Relaxed structures from a DFT study of a neutral Ga atom on Si's site in clean Si(001)-2×1, with its top layer of Sb

They can include metastable forms and reference structures, such as a clean host or a free molecule. Learned potentials proposed many of the starting structures, and made any amorphous part.

A slab (GaH32Sb16Si207, net moment 0.9 μB), relaxed in r2SCAN+rVV10 with the first 64 atoms held:
256
Lattice="15.3748 0 0 0 15.3748 0 0 0 32.5" pbc="T T F"
H 1.133 1.922 6
H 2.711 1.922 6
H 4.977 1.922 6
H 6.554 1.922 6
H 8.82 1.922 6
H 10.398 1.922 6
H 12.664 1.922 6
H 14.242 1.922 6
H 1.133 5.766 6
H 2.711 5.766 6
H 4.977 5.766 6
H 6.554 5.766 6
H 8.82 5.766 6
H 10.398 5.766 6
H 12.664 5.766 6
H 14.242 5.766 6
H 1.133 9.609 6
H 2.711 9.609 6
H 4.977 9.609 6
H 6.554 9.609 6
H 8.82 9.609 6
H 10.398 9.609 6
H 12.664 9.609 6
H 14.242 9.609 6
H 1.133 13.453 6
H 2.711 13.453 6
H 4.977 13.453 6
H 6.554 13.453 6
H 8.82 13.453 6
H 10.398 13.453 6
H 12.664 13.453 6
H 14.242 13.453 6
Si 0 1.922 6.968
Si 3.844 1.922 6.968
Si 7.687 1.922 6.968
Si 11.531 1.922 6.968
Si 0 5.766 6.968
Si 3.844 5.766 6.968
Si 7.687 5.766 6.968
Si 11.531 5.766 6.968
Si 0 9.609 6.968
Si 3.844 9.609 6.968
Si 7.687 9.609 6.968
Si 11.531 9.609 6.968
Si 0 13.453 6.968
Si 3.844 13.453 6.968
Si 7.687 13.453 6.968
Si 11.531 13.453 6.968
Si 0 0 8.327
Si 3.844 0 8.327
Si 7.687 0 8.327
Si 11.531 0 8.327
Si 0 3.844 8.327
Si 3.844 3.844 8.327
Si 7.687 3.844 8.327
Si 11.531 3.844 8.327
Si 0 7.687 8.327
Si 3.844 7.687 8.327
Si 7.687 7.687 8.327
Si 11.531 7.687 8.327
Si 0 11.531 8.327
Si 3.844 11.531 8.327
Si 7.687 11.531 8.327
Si 11.531 11.531 8.327
Si 1.922 0 9.682
Si 5.766 0 9.687
Si 9.609 0 9.682
Si 13.453 0 9.685
Si 1.922 3.844 9.682
Si 5.766 3.844 9.688
Si 9.609 3.844 9.682
Si 13.453 3.843 9.687
Si 1.922 7.687 9.682
Si 5.766 7.687 9.687
Si 9.609 7.688 9.682
Si 13.453 7.687 9.687
Si 1.922 11.531 9.682
Si 5.766 11.531 9.688
Si 9.609 11.531 9.682
Si 13.453 11.531 9.687
Si 1.923 1.922 11.038
Si 5.766 1.921 11.048
Si 9.608 1.922 11.038
Si 13.453 1.92 11.045
Si 1.922 5.765 11.038
Si 5.766 5.766 11.048
Si 9.609 5.766 11.038
Si 13.453 5.765 11.047
Si 1.922 9.609 11.038
Si 5.766 9.609 11.048
Si 9.609 9.609 11.038
Si 13.453 9.609 11.047
Si 1.923 13.453 11.038
Si 5.766 13.453 11.048
Si 9.609 13.453 11.038
Si 13.453 13.455 11.045
Si 0.005 1.919 12.399
Si 3.839 1.922 12.403
Si 7.692 1.922 12.403
Si 11.526 1.919 12.399
Si 0.006 5.765 12.401
Si 3.838 5.766 12.402
Si 7.693 5.766 12.402
Si 11.525 5.766 12.401
Si 0.006 9.609 12.401
Si 3.838 9.609 12.402
Si 7.693 9.609 12.402
Si 11.525 9.61 12.401
Si 0.005 13.455 12.399
Si 3.839 13.453 12.403
Si 7.692 13.453 12.403
Si 11.526 13.456 12.399
Si 0.01 0 13.762
Si 3.835 0 13.763
Si 7.696 0 13.763
Si 11.521 0 13.762
Si 0.007 3.841 13.756
Si 3.835 3.844 13.761
Si 7.696 3.844 13.762
Si 11.524 3.84 13.755
Si 0.01 7.687 13.759
Si 3.835 7.687 13.762
Si 7.697 7.687 13.762
Si 11.522 7.688 13.76
Si 0.007 11.535 13.755
Si 3.835 11.531 13.761
Si 7.696 11.531 13.762
Si 11.524 11.534 13.756
Si 1.924 0 15.142
Si 5.766 0 15.104
Si 9.608 0 15.142
Si 13.453 0 15.1
Si 1.918 3.84 15.132
Si 5.765 3.849 15.104
Si 9.614 3.84 15.132
Si 13.453 3.844 15.098
Si 1.921 7.688 15.138
Si 5.766 7.687 15.102
Si 9.61 7.687 15.138
Si 13.453 7.688 15.098
Si 1.918 11.535 15.132
Si 5.766 11.526 15.104
Si 9.613 11.535 15.133
Si 13.453 11.531 15.098
Si 13.453 1.923 16.449
Si 13.453 5.766 16.449
Si 13.453 9.61 16.449
Si 13.453 13.452 16.449
Si 1.924 1.924 16.508
Si 5.766 1.925 16.454
Si 9.608 1.923 16.507
Si 1.919 5.759 16.497
Si 5.766 5.769 16.459
Si 9.614 5.757 16.496
Si 1.918 9.618 16.497
Si 5.765 9.605 16.459
Si 9.613 9.616 16.498
Si 1.924 13.452 16.507
Si 5.766 13.45 16.454
Si 9.607 13.451 16.508
Si 3.875 1.928 17.843
Si 7.656 1.927 17.843
Si 11.561 1.924 17.835
Si 15.346 1.925 17.835
Si 3.861 5.777 17.831
Si 7.672 5.774 17.829
Si 11.561 5.768 17.834
Si 15.346 5.769 17.834
Si 3.859 9.601 17.829
Si 7.671 9.598 17.831
Si 11.561 9.607 17.834
Si 15.346 9.608 17.834
Si 3.875 13.449 17.843
Si 7.656 13.447 17.844
Si 11.561 13.451 17.835
Si 15.346 13.452 17.835
Si 3.888 0.001 19.2
Si 7.644 -0.001 19.2
Si 11.572 0 19.19
Si 15.334 0.001 19.19
Si 11.574 3.846 19.193
Si 15.334 3.848 19.194
Si 3.89 3.858 19.199
Si 7.643 3.855 19.198
Si 3.87 7.69 19.19
Si 7.662 7.684 19.19
Si 11.579 7.687 19.198
Si 15.327 7.689 19.198
Si 3.889 11.52 19.198
Si 7.641 11.518 19.199
Si 11.572 11.528 19.193
Si 15.333 11.529 19.194
Si 1.92 0.002 20.467
Si 9.611 -0.001 20.467
Si 9.61 3.848 20.466
Si 1.923 3.852 20.466
Si 1.916 7.69 20.454
Si 9.615 7.686 20.454
Si 1.922 11.527 20.466
Si 9.609 11.524 20.466
Si 5.766 0.001 20.648
Si 13.454 0.001 20.629
Si 13.453 3.846 20.635
Si 5.766 3.858 20.65
Ga 5.766 7.689 20.645
Si 13.454 7.688 20.631
Si 13.452 11.529 20.635
Si 5.765 11.519 20.651
Si 1.921 1.927 21.789
Si 9.612 1.924 21.789
Si 1.93 5.773 21.795
Si 9.605 5.769 21.795
Si 1.927 9.607 21.796
Si 9.602 9.603 21.795
Si 9.611 13.448 21.789
Si 1.919 13.451 21.79
Si 5.767 1.928 22.045
Si 13.454 1.92 22.023
Si 13.454 5.77 22.027
Si 13.452 9.606 22.027
Si 5.765 13.448 22.045
Si 13.453 13.456 22.023
Si 5.769 5.744 22.094
Si 5.763 9.631 22.095
Si 0.108 1.923 23.247
Si 11.425 1.92 23.248
Si 0.111 5.768 23.248
Si 11.423 5.766 23.249
Si 0.109 9.611 23.249
Si 11.42 9.607 23.248
Si 0.106 13.455 23.248
Si 11.424 13.453 23.247
Si 3.725 1.935 23.256
Si 7.808 1.933 23.256
Si 7.806 5.748 23.276
Si 3.729 5.754 23.274
Si 3.725 9.63 23.277
Si 7.802 9.625 23.275
Si 3.723 13.445 23.257
Si 7.807 13.441 23.256
Sb 0.44 0.002 24.932
Sb 3.386 0.003 24.938
Sb 8.143 0 24.937
Sb 11.089 0 24.933
Sb 0.408 3.842 24.937
Sb 11.13 3.84 24.937
Sb 0.432 7.689 24.936
Sb 11.097 7.687 24.937
Sb 0.403 11.536 24.938
Sb 11.127 11.534 24.936
Sb 3.348 3.835 24.967
Sb 8.189 3.831 24.969
Sb 3.378 7.69 24.952
Sb 8.151 7.687 24.952
Sb 3.345 11.546 24.97
Sb 8.187 11.542 24.968

A slab (GaH32Sb16Si207, net moment 1 μB), relaxed in r2SCAN+rVV10 with the first 64 atoms held:
256
Lattice="15.3748 0 0 0 15.3748 0 0 0 32.5" pbc="T T F"
H 1.133 1.922 6
H 2.711 1.922 6
H 4.977 1.922 6
H 6.554 1.922 6
H 8.82 1.922 6
H 10.398 1.922 6
H 12.664 1.922 6
H 14.242 1.922 6
H 1.133 5.766 6
H 2.711 5.766 6
H 4.977 5.766 6
H 6.554 5.766 6
H 8.82 5.766 6
H 10.398 5.766 6
H 12.664 5.766 6
H 14.242 5.766 6
H 1.133 9.609 6
H 2.711 9.609 6
H 4.977 9.609 6
H 6.554 9.609 6
H 8.82 9.609 6
H 10.398 9.609 6
H 12.664 9.609 6
H 14.242 9.609 6
H 1.133 13.453 6
H 2.711 13.453 6
H 4.977 13.453 6
H 6.554 13.453 6
H 8.82 13.453 6
H 10.398 13.453 6
H 12.664 13.453 6
H 14.242 13.453 6
Si 0 1.922 6.968
Si 3.844 1.922 6.968
Si 7.687 1.922 6.968
Si 11.531 1.922 6.968
Si 0 5.766 6.968
Si 3.844 5.766 6.968
Si 7.687 5.766 6.968
Si 11.531 5.766 6.968
Si 0 9.609 6.968
Si 3.844 9.609 6.968
Si 7.687 9.609 6.968
Si 11.531 9.609 6.968
Si 0 13.453 6.968
Si 3.844 13.453 6.968
Si 7.687 13.453 6.968
Si 11.531 13.453 6.968
Si 0 0 8.327
Si 3.844 0 8.327
Si 7.687 0 8.327
Si 11.531 0 8.327
Si 0 3.844 8.327
Si 3.844 3.844 8.327
Si 7.687 3.844 8.327
Si 11.531 3.844 8.327
Si 0 7.687 8.327
Si 3.844 7.687 8.327
Si 7.687 7.687 8.327
Si 11.531 7.687 8.327
Si 0 11.531 8.327
Si 3.844 11.531 8.327
Si 7.687 11.531 8.327
Si 11.531 11.531 8.327
Si 1.922 0 9.68
Si 5.766 0 9.687
Si 9.609 0 9.682
Si 13.453 0 9.687
Si 1.922 3.844 9.682
Si 5.766 3.844 9.688
Si 9.609 3.844 9.682
Si 13.453 3.844 9.688
Si 1.922 7.687 9.682
Si 5.766 7.687 9.688
Si 9.609 7.688 9.682
Si 13.453 7.688 9.688
Si 1.922 11.53 9.682
Si 5.766 11.531 9.687
Si 9.609 11.53 9.682
Si 13.453 11.531 9.687
Si 1.922 1.921 11.035
Si 5.767 1.922 11.048
Si 9.61 1.922 11.037
Si 13.452 1.923 11.048
Si 1.922 5.766 11.038
Si 5.767 5.766 11.049
Si 9.609 5.766 11.038
Si 13.452 5.766 11.049
Si 1.922 9.609 11.038
Si 5.767 9.609 11.049
Si 9.609 9.609 11.038
Si 13.452 9.609 11.049
Si 1.922 13.453 11.036
Si 5.767 13.452 11.048
Si 9.61 13.453 11.037
Si 13.452 13.453 11.048
Si 0.006 1.921 12.399
Si 3.837 1.921 12.398
Si 7.695 1.923 12.403
Si 11.524 1.923 12.403
Si 0.005 5.766 12.403
Si 3.838 5.767 12.402
Si 7.694 5.767 12.404
Si 11.524 5.767 12.404
Si 0.005 9.609 12.403
Si 3.838 9.609 12.402
Si 7.695 9.608 12.404
Si 11.525 9.608 12.404
Si 0.006 13.454 12.399
Si 3.838 13.455 12.399
Si 7.696 13.452 12.403
Si 11.524 13.452 12.403
Si 0.01 0 13.759
Si 3.835 0 13.759
Si 7.699 0 13.76
Si 11.521 0 13.76
Si 0.012 3.842 13.758
Si 3.833 3.842 13.756
Si 7.7 3.845 13.763
Si 11.52 3.845 13.763
Si 0.009 7.688 13.763
Si 3.836 7.688 13.762
Si 7.699 7.687 13.764
Si 11.52 7.688 13.764
Si 0.011 11.533 13.758
Si 3.833 11.533 13.757
Si 7.7 11.53 13.763
Si 11.52 11.53 13.763
Si 1.923 0.001 15.137
Si 5.767 0.001 15.097
Si 9.61 0 15.141
Si 13.453 0 15.097
Si 1.922 3.843 15.137
Si 5.763 3.841 15.094
Si 13.454 3.841 15.096
Si 9.61 3.851 15.148
Si 1.922 7.688 15.141
Si 5.768 7.688 15.104
Si 9.61 7.688 15.147
Si 13.45 7.688 15.105
Si 1.923 11.533 15.138
Si 5.765 11.535 15.095
Si 9.61 11.525 15.148
Si 13.454 11.534 15.096
Si 5.767 1.922 16.447
Si 13.455 1.921 16.448
Si 5.763 5.759 16.445
Si 13.457 5.76 16.448
Si 5.764 9.616 16.447
Si 13.456 9.615 16.449
Si 5.766 13.454 16.448
Si 13.455 13.454 16.448
Si 1.924 1.921 16.504
Si 9.611 1.923 16.508
Si 1.923 5.764 16.505
Si 9.61 5.771 16.522
Si 1.923 9.612 16.505
Si 9.61 9.604 16.522
Si 1.923 13.455 16.504
Si 9.611 13.452 16.508
Si 3.875 1.923 17.834
Si 7.658 1.924 17.836
Si 11.564 1.922 17.836
Si 15.347 1.922 17.834
Si 3.874 5.767 17.835
Si 7.648 5.772 17.841
Si 11.569 5.773 17.845
Si 15.346 5.766 17.836
Si 3.874 9.611 17.835
Si 7.649 9.604 17.843
Si 11.568 9.603 17.846
Si 15.347 9.611 17.836
Si 3.875 13.455 17.834
Si 7.658 13.453 17.837
Si 11.564 13.452 17.837
Si 15.347 13.454 17.834
Si 3.888 0.001 19.193
Si 7.645 0.001 19.193
Si 11.578 0 19.194
Si 15.335 0 19.193
Si 3.888 3.844 19.192
Si 7.646 3.845 19.194
Si 11.578 3.844 19.195
Si 15.336 3.843 19.192
Si 3.875 7.689 19.193
Si 7.603 7.686 19.196
Si 11.621 7.687 19.202
Si 15.347 7.688 19.194
Si 3.887 11.534 19.192
Si 7.646 11.531 19.196
Si 11.577 11.532 19.197
Si 15.335 11.533 19.193
Si 1.924 0.001 20.464
Si 9.611 0.002 20.462
Si 1.924 3.844 20.463
Si 9.611 3.82 20.469
Si 1.924 7.689 20.463
Ga 9.605 7.693 20.458
Si 1.924 11.533 20.463
Si 9.611 11.56 20.472
Si 5.766 0.002 20.638
Si 13.457 0.001 20.639
Si 5.765 3.844 20.635
Si 13.458 3.844 20.636
Si 5.742 7.69 20.629
Si 13.481 7.689 20.634
Si 5.766 11.534 20.636
Si 13.458 11.533 20.637
Si 1.925 1.923 21.789
Si 9.613 1.908 21.79
Si 9.618 5.728 21.78
Si 1.926 5.767 21.788
Si 1.926 9.61 21.789
Si 9.618 9.65 21.783
Si 1.924 13.454 21.79
Si 9.611 13.471 21.792
Si 5.767 1.924 22.031
Si 13.458 1.923 22.032
Si 5.767 5.768 22.025
Si 13.461 5.766 22.029
Si 5.768 9.612 22.027
Si 13.459 9.612 22.03
Si 5.766 13.455 22.032
Si 13.457 13.454 22.033
Si 7.801 1.925 23.25
Si 3.736 5.765 23.249
Si 7.805 5.756 23.236
Si 11.424 5.754 23.242
Si 3.736 9.613 23.249
Si 7.806 9.63 23.24
Si 11.423 9.631 23.245
Si 0.117 1.923 23.252
Si 3.733 1.923 23.251
Si 11.424 1.924 23.251
Si 0.118 5.765 23.25
Si 0.118 9.613 23.25
Si 0.117 13.454 23.252
Si 3.733 13.455 23.252
Si 7.8 13.458 23.253
Si 11.423 13.456 23.253
Sb 0.451 0.001 24.936
Sb 3.399 0.002 24.935
Sb 8.135 0.005 24.938
Sb 11.089 0.003 24.938
Sb 0.453 3.845 24.936
Sb 3.401 3.845 24.935
Sb 8.134 3.84 24.938
Sb 11.09 3.838 24.942
Sb 0.453 7.689 24.931
Sb 3.401 7.689 24.93
Sb 8.141 7.691 24.902
Sb 11.086 7.691 24.906
Sb 0.452 11.533 24.936
Sb 3.4 11.533 24.935
Sb 8.135 11.544 24.943
Sb 11.091 11.545 24.947

A slab (GaH32Sb16Si207, net moment 0.9 μB), relaxed in r2SCAN+rVV10 with the first 64 atoms held:
256
Lattice="15.3748 0 0 0 15.3748 0 0 0 32.5" pbc="T T F"
H 1.133 1.922 6
H 2.711 1.922 6
H 4.977 1.922 6
H 6.554 1.922 6
H 8.82 1.922 6
H 10.398 1.922 6
H 12.664 1.922 6
H 14.242 1.922 6
H 1.133 5.766 6
H 2.711 5.766 6
H 4.977 5.766 6
H 6.554 5.766 6
H 8.82 5.766 6
H 10.398 5.766 6
H 12.664 5.766 6
H 14.242 5.766 6
H 1.133 9.609 6
H 2.711 9.609 6
H 4.977 9.609 6
H 6.554 9.609 6
H 8.82 9.609 6
H 10.398 9.609 6
H 12.664 9.609 6
H 14.242 9.609 6
H 1.133 13.453 6
H 2.711 13.453 6
H 4.977 13.453 6
H 6.554 13.453 6
H 8.82 13.453 6
H 10.398 13.453 6
H 12.664 13.453 6
H 14.242 13.453 6
Si 0 1.922 6.968
Si 3.844 1.922 6.968
Si 7.687 1.922 6.968
Si 11.531 1.922 6.968
Si 0 5.766 6.968
Si 3.844 5.766 6.968
Si 7.687 5.766 6.968
Si 11.531 5.766 6.968
Si 0 9.609 6.968
Si 3.844 9.609 6.968
Si 7.687 9.609 6.968
Si 11.531 9.609 6.968
Si 0 13.453 6.968
Si 3.844 13.453 6.968
Si 7.687 13.453 6.968
Si 11.531 13.453 6.968
Si 0 0 8.327
Si 3.844 0 8.327
Si 7.687 0 8.327
Si 11.531 0 8.327
Si 0 3.844 8.327
Si 3.844 3.844 8.327
Si 7.687 3.844 8.327
Si 11.531 3.844 8.327
Si 0 7.687 8.327
Si 3.844 7.687 8.327
Si 7.687 7.687 8.327
Si 11.531 7.687 8.327
Si 0 11.531 8.327
Si 3.844 11.531 8.327
Si 7.687 11.531 8.327
Si 11.531 11.531 8.327
Si 1.922 -0.001 9.681
Si 5.766 0 9.688
Si 9.608 0 9.683
Si 1.922 3.844 9.683
Si 5.765 3.844 9.688
Si 9.609 3.844 9.683
Si 13.454 3.843 9.687
Si 1.923 7.687 9.683
Si 5.766 7.686 9.688
Si 9.609 7.686 9.683
Si 13.454 7.687 9.687
Si 1.922 11.532 9.681
Si 5.766 11.53 9.688
Si 9.609 11.53 9.682
Si 13.454 11.533 9.685
Si 13.454 15.372 9.685
Si 1.919 1.92 11.036
Si 5.766 1.922 11.05
Si 9.607 1.922 11.039
Si 13.454 1.918 11.043
Si 1.922 5.765 11.04
Si 9.608 5.765 11.04
Si 13.451 5.765 11.048
Si 1.918 9.611 11.035
Si 5.765 9.608 11.049
Si 9.606 9.609 11.039
Si 13.454 9.612 11.043
Si 1.919 13.453 11.039
Si 5.764 13.453 11.049
Si 9.606 13.453 11.039
Si 13.45 13.453 11.049
Si 5.766 5.765 11.051
Si 0.005 1.919 12.402
Si 3.835 1.918 12.4
Si 7.692 1.925 12.407
Si 11.529 1.917 12.395
Si 0.006 5.764 12.404
Si 3.84 5.764 12.407
Si 7.693 5.764 12.407
Si 11.525 5.764 12.404
Si 0.005 9.609 12.401
Si 3.834 9.612 12.398
Si 7.692 9.603 12.407
Si 11.529 9.612 12.394
Si 0.003 13.452 12.402
Si 3.836 13.453 12.403
Si 7.69 13.452 12.404
Si 11.521 13.452 12.403
Si 3.83 0 13.762
Si 7.692 0.001 13.762
Si 11.515 0 13.76
Si 0.007 3.841 13.761
Si 3.829 3.837 13.76
Si 7.697 3.846 13.771
Si 11.522 3.834 13.752
Si 0.006 7.688 13.761
Si 3.827 7.694 13.758
Si 7.696 7.683 13.77
Si 11.521 7.696 13.751
Si 0.004 11.53 13.761
Si 3.829 11.531 13.761
Si 7.692 11.529 13.762
Si 11.515 11.53 13.76
Si 0.005 15.373 13.761
Si 5.761 0.001 15.102
Si 9.604 0.001 15.142
Si 1.92 3.842 15.142
Si 5.76 3.846 15.105
Si 9.622 3.848 15.137
Si 13.45 3.841 15.098
Si 1.919 7.684 15.141
Si 5.758 7.681 15.103
Si 9.622 7.679 15.136
Si 13.449 7.684 15.098
Si 1.916 11.529 15.139
Si 5.76 11.528 15.101
Si 9.603 11.525 15.142
Si 13.446 11.528 15.099
Si 1.916 15.373 15.14
Si 13.447 15.372 15.099
Si 13.444 1.92 16.449
Si 5.725 5.766 16.443
Si 13.443 9.606 16.449
Si 5.757 13.452 16.449
Si 13.444 13.45 16.448
Si 1.915 1.919 16.508
Si 5.761 1.922 16.454
Si 9.596 1.926 16.507
Si 1.905 5.763 16.51
Si 9.621 5.764 16.493
Si 13.455 5.763 16.45
Si 1.913 9.608 16.507
Si 5.759 9.607 16.452
Si 9.595 9.601 16.506
Si 1.914 13.451 16.506
Si 9.599 13.451 16.504
Si 3.866 1.92 17.837
Si 11.55 1.919 17.834
Si 15.336 1.918 17.835
Si 3.857 5.762 17.829
Ga 7.665 5.76 17.843
Si 11.562 5.761 17.817
Si 15.337 5.762 17.836
Si 3.866 9.605 17.836
Si 7.649 9.618 17.85
Si 11.549 9.604 17.833
Si 15.335 9.605 17.835
Si 3.865 13.45 17.837
Si 7.648 13.45 17.837
Si 11.551 13.449 17.835
Si 15.335 13.449 17.835
Si 7.65 1.906 17.852
Si 3.876 3.842 19.196
Si 7.615 3.813 19.204
Si 11.553 3.844 19.188
Si 15.318 3.84 19.194
Si 3.875 7.683 19.194
Si 7.613 7.713 19.202
Si 11.552 7.679 19.186
Si 15.318 7.684 19.194
Si 3.875 11.528 19.195
Si 7.63 11.539 19.193
Si 11.561 11.526 19.191
Si 15.32 11.527 19.193
Si 3.875 15.372 19.195
Si 7.631 15.36 19.194
Si 11.561 15.371 19.191
Si 15.321 15.371 19.194
Si 1.91 3.838 20.463
Si 9.587 3.825 20.46
Si 1.909 7.685 20.462
Si 9.586 7.69 20.457
Si 1.91 11.527 20.465
Si 9.597 11.525 20.463
Si 1.91 15.37 20.465
Si 9.597 15.368 20.465
Si 5.754 3.822 20.645
Si 13.434 3.838 20.631
Si 5.752 7.698 20.644
Si 13.434 7.683 20.63
Si 5.752 11.527 20.641
Si 13.439 11.526 20.634
Si 5.752 15.369 20.642
Si 13.44 15.37 20.635
Si 1.908 1.917 21.792
Si 9.602 1.913 21.795
Si 1.906 5.761 21.787
Si 9.584 5.759 21.772
Si 1.907 9.606 21.791
Si 9.599 9.606 21.792
Si 1.907 13.449 21.791
Si 9.597 13.447 21.791
Si 5.74 1.911 22.047
Si 13.437 1.917 22.028
Si 5.749 5.761 22.023
Si 13.433 5.76 22.023
Si 5.739 9.611 22.045
Si 13.437 9.603 22.027
Si 5.747 13.448 22.038
Si 13.438 13.448 22.027
Si 0.095 1.917 23.248
Si 7.785 1.913 23.249
Si 0.093 5.761 23.244
Si 3.716 5.759 23.247
Si 7.782 5.759 23.243
Si 11.396 5.758 23.236
Si 0.095 9.605 23.248
Si 7.784 9.604 23.248
Si 0.094 13.448 23.248
Si 3.708 1.907 23.265
Si 11.409 1.909 23.257
Si 3.708 9.611 23.264
Si 11.407 9.607 23.254
Si 3.711 13.447 23.259
Si 7.786 13.446 23.25
Si 11.407 13.445 23.252
Sb 0.425 3.84 24.93
Sb 3.373 3.841 24.936
Sb 8.121 3.839 24.931
Sb 11.069 3.841 24.926
Sb 0.425 7.682 24.931
Sb 3.373 7.679 24.935
Sb 8.121 7.68 24.93
Sb 11.069 7.677 24.926
Sb 0.414 11.527 24.934
Sb 3.361 11.529 24.948
Sb 8.125 11.524 24.935
Sb 11.075 11.527 24.94
Sb 0.414 15.369 24.934
Sb 3.362 15.364 24.948
Sb 8.125 15.367 24.936
Sb 11.076 15.362 24.942
